Relaxed surfaces of Co2NbAl (Fm-3m)

Miller indices refer to the conventional cell with roughly a = 5.9 Å. A slab's termination, or an adsorbate's site, needn't be the most stable one. Unless it was free, the lattice is the bulk crystal's, which may come from another functional.

A (100) slab with Al4Co2 beyond the crystal's formula (6 Al, 6 Co and 2 Nb atoms, net moment 6.6 μB), relaxed in r2SCAN:
14
Lattice="4.1968 0 0 0 4.1968 0 0 0 23.6828" pbc="T T F"
Al 0 0 7.578
Al 2.098 2.098 7.561
Co 2.098 0 8.824
Co 0 2.098 8.824
Al 0 0 10.336
Nb 2.098 2.098 10.392
Co 2.098 0 11.841
Co 0 2.098 11.841
Nb 0 0 13.291
Al 2.098 2.098 13.347
Co 2.098 0 14.859
Co 0 2.098 14.859
Al 0 0 16.122
Al 2.098 2.098 16.105

A (100) slab with Al4 beyond the crystal's formula (10 Al, 12 Co and 6 Nb atoms, net moment 15.9 μB), relaxed in r2SCAN:
28
Lattice="4.1968 0 0 0 8.3936 0 0 0 23.6828" pbc="T T F"
Nb 0 4.194 7.399
Al 2.098 2.069 7.471
Al 2.098 6.322 7.476
Al 0 8.392 7.599
Co 2.098 -0.001 8.826
Co 0 2.131 8.816
Co 2.098 4.195 8.818
Co 0 6.259 8.818
Al 0 4.198 10.343
Al 0 8.392 10.35
Nb 2.098 2.091 10.372
Nb 2.098 6.302 10.382
Co 2.098 0.001 11.844
Co 0 2.097 11.839
Co 2.098 4.195 11.837
Co 0 6.297 11.846
Nb 0 0.007 13.311
Al 2.098 2.1 13.333
Nb 0 4.19 13.301
Al 2.098 6.294 13.34
Co 0 2.099 14.857
Co 2.098 4.233 14.865
Co 0 6.297 14.865
Co 2.098 8.361 14.867
Al 2.098 2.1 16.084
Al 0 0.029 16.212
Al 0 4.17 16.207
Nb 2.098 6.298 16.284

A (100) slab with AlNb beyond the crystal's formula (4 Al, 6 Co and 4 Nb atoms, net moment 7.6 μB), relaxed in r2SCAN:
14
Lattice="4.1968 0 0 0 4.1968 0 0 0 23.6828" pbc="T T F"
Nb 0 0 7.42
Al 2.098 2.098 7.373
Co 2.098 0 8.821
Co 0 2.098 8.821
Al 0 0 10.341
Nb 2.098 2.098 10.377
Co 2.098 0 11.841
Co 0 2.098 11.841
Nb 0 0 13.306
Al 2.098 2.098 13.342
Co 2.098 0 14.862
Co 0 2.098 14.862
Al 0 0 16.31
Nb 2.098 2.098 16.263

A (100) slab with Co2Nb2 beyond the crystal's formula (6 Al, 14 Co and 8 Nb atoms, net moment 12 μB), relaxed in r2SCAN:
28
Lattice="4.1968 0 0 0 8.3936 0 0 0 23.6828" pbc="T T F"
Al 2.162 6.297 7.429
Nb 0.113 0.232 7.465
Nb 0.137 3.966 7.47
Co 1.882 2.094 7.633
Co 2.206 4.233 8.824
Co 0.058 6.299 8.795
Co 2.181 8.359 8.824
Co 3.99 2.095 9.002
Nb 1.987 2.096 10.339
Al 0.018 4.231 10.358
Nb 2.126 6.299 10.365
Al 4.183 8.363 10.369
Co 4.126 2.1 11.849
Co 2.11 4.198 11.837
Co 0.012 6.294 11.845
Co 2.027 8.392 11.833
Nb 4.085 0.002 13.343
Al 2.084 2.129 13.313
Nb 0.027 4.193 13.317
Al 2.117 6.261 13.325
Co 1.892 0.004 14.681
Co 0.083 2.133 14.858
Co 2.156 4.193 14.888
Co 0.108 6.259 14.858
Co 3.98 0.004 16.05
Nb 2.212 1.867 16.218
Nb 2.236 6.526 16.213
Al 0.063 4.195 16.254

A (100) slab with AlNb beyond the crystal's formula (8 Al, 14 Co and 8 Nb atoms, net moment 15.1 μB), relaxed in r2SCAN:
30
Lattice="5.9352 0 0 0 5.9352 0 0 0 26.6504" pbc="T T F"
Co 4.451 1.484 7.7
Nb 3.002 0.035 8.868
Nb 5.901 2.932 8.868
Al 2.962 2.974 8.868
Al 0.005 5.929 8.868
Co 1.484 1.484 10.329
Co 1.484 4.451 10.306
Co 4.451 4.451 10.33
Co 4.451 1.484 10.364
Al 0.004 2.972 11.832
Nb 2.963 2.972 11.846
Nb 0.005 5.931 11.846
Al 2.964 5.93 11.832
Co 1.484 1.484 13.323
Co 4.451 1.484 13.328
Co 1.484 4.451 13.327
Co 4.451 4.451 13.322
Al 0.004 0.005 14.819
Nb 2.963 0.005 14.804
Nb 0.005 2.963 14.804
Al 2.964 2.963 14.819
Co 1.484 1.484 16.344
Co 4.451 1.484 16.321
Co 1.484 4.451 16.321
Co 4.451 4.451 16.287
Al 2.962 0.006 17.783
Al 0.005 2.961 17.783
Nb 3.002 3.003 17.782
Nb 5.901 5.9 17.782
Co 4.451 4.451 18.951

A (100) slab (8 Al, 16 Co and 8 Nb atoms, net moment 16 μB), relaxed in r2SCAN:
32
Lattice="5.9352 0 0 0 5.9352 0 0 0 26.6504" pbc="T T F"
Co 1.484 1.484 7.639
Co 1.484 4.451 7.639
Nb 0.012 0 8.849
Nb 2.956 2.968 8.849
Al 2.973 0 8.878
Al 5.929 2.968 8.878
Co 1.484 1.484 10.35
Co 4.451 1.484 10.341
Co 1.484 4.451 10.35
Co 4.451 4.451 10.341
Nb 2.973 0 11.841
Al 5.934 0 11.833
Al 2.969 2.968 11.833
Nb 5.929 2.968 11.841
Co 1.484 1.484 13.325
Co 4.451 1.484 13.325
Co 1.484 4.451 13.325
Co 4.451 4.451 13.325
Al 2.969 0 14.817
Nb 5.929 0 14.809
Nb 2.973 2.968 14.809
Al 5.934 2.968 14.817
Co 1.484 1.484 16.301
Co 4.451 1.484 16.309
Co 1.484 4.451 16.301
Co 4.451 4.451 16.309
Nb 2.956 0 17.801
Al 5.929 0 17.772
Nb 0.012 2.968 17.801
Al 2.973 2.968 17.772
Co 1.484 1.484 19.011
Co 1.484 4.451 19.011
